Relaxed point defects in Al2SnZnAs4 (I-4)

Each is one defect in a periodic cell, named by the atoms that it adds and removes. Nearby atoms may have rearranged, and its site needn't be the most stable one. Unless it was free, the lattice is the bulk crystal's, which may come from another functional.

One interstitial H atom (Al8As16HSn4Zn4), relaxed in r2SCAN with the lattice free:
33
Lattice="5.8067 5.798 -0.0099 5.8345 -5.8257 -0.0151 -17.4366 0.0365 -11.5449" pbc="T T T"
As -6.978 -1.588 -10.318
As -13.037 -1.346 -10.071
As -10.292 1.436 -10.11
As -10.263 -4.415 -10.048
H -7.949 -0.683 -9.564
Zn -2.917 -0.002 -8.716
Al -5.848 2.933 -8.74
Al -5.766 -2.944 -8.624
Zn -9.063 0.338 -8.347
As -4.278 -1.509 -7.314
As -1.552 1.522 -7.336
As -7.327 1.604 -7.273
As -4.358 4.275 -7.3
Al -2.923 -2.881 -5.782
Sn -5.806 0.02 -5.799
Sn -0.05 -0.006 -5.781
Al -2.918 2.912 -5.823
As 1.514 1.517 -4.304
As -4.293 1.558 -4.285
As -1.543 4.29 -4.324
As -1.567 -1.52 -4.247
Al 2.92 -0.016 -2.976
Zn -0.021 2.914 -2.953
Zn -0.003 -2.905 -2.932
Al -2.94 0.025 -2.911
As 4.444 -4.433 -1.583
As 1.401 -1.372 -1.598
As 7.15 -1.359 -1.592
As 4.447 1.33 -1.601
Sn 2.805 2.809 -0.16
Sn 2.912 -2.906 -0.074
Al 5.778 -0.033 -0.053
Al 0.072 0.06 -0.124
